Computed properties of Ba2TaS2Se2 (I4/mmm)

The starting structure is a guess, made by putting other elements into another crystal's structure, and relaxing or resizing it with learned potentials.

Method
Our DFT code relaxed the cell in r2SCAN, with our DFT code's soft PAW datasets, plane waves to 500 eV, Gaussian smearing of 0.1 eV. A copy was also relaxed with PBEsol (our DFT code) and the machine-learned potential PET-MAD-S 1.6.

Computing times, on virtual CPUs of a shared AMD EPYC server
Method | k-points | One run
r2SCAN (our DFT code) | 8×8×8 | 74 s on 1 CPU
r2SCAN (VASP) | 8×8×8 | not given
PBEsol (our DFT code) | 8×8×8 | 38 s on 1 CPU
v2-sregTM (VASP) | 8×8×8 | not given
r2SCAN+rVV10 (our DFT code) | 8×8×8 | 59 s on 1 CPU
HSE06 (our DFT code) | 8×8×8 | 47 s on 12 CPUs
HSEsol (our DFT code) | 8×8×8 | 85 s on 12 CPUs
PET-MAD-S 1.6 | n/a | under 1 s on 1 CPU
One run is the wall time to compute the 7-atom cell from scratch, at fixed geometry with those k-points, plus any analysis of its bands, orbitals and charges, which differs between methods.

The formation energy's elemental references include the S8 molecule. The density of states is a broadened average over interpolated bands, and can be 20% or more from the value at the Fermi level itself.

Structure
The crystal is tetragonal (I4/mmm). Its primitive cell in fractional coordinates:
a, b, c = 4.818, 4.818, 8.906 Å; α, β, γ = 105.69°, 74.31°, 90°
S 0.5 0 0
S 0 0.5 0
Se 0.163 0.837 0.674
Se 0.837 0.163 0.326
Ba 0.3603 0.6397 0.2793
Ba 0.6397 0.3603 0.7207
Ta 0 0 0

Properties
Property | r2SCAN | PBEsol | PET-MAD-S 1.6
Formation energy (eV/atom) | −1.882 | −1.666 | −1.913
Volume per atom (Å³) | 27.29 | 26.25 | 27.22
Bulk modulus (GPa) | n/a | 66 | 58
Density of states at E_F (states/eV per atom) | 0.49 | 0.47 | n/a
Shear modulus (GPa) | n/a | 32 | 30
Debye temperature from elasticity (K) | n/a | 256 | 250
Highest phonon at Γ (cm⁻¹) | n/a | 389 | 349

It has no band gap in r2SCAN, and the states at the Fermi level are mainly Ta d. It has none in HSE06 or HSEsol either.

Stability
At 0 K, PBEsol finds no imaginary vibration at the zone centre.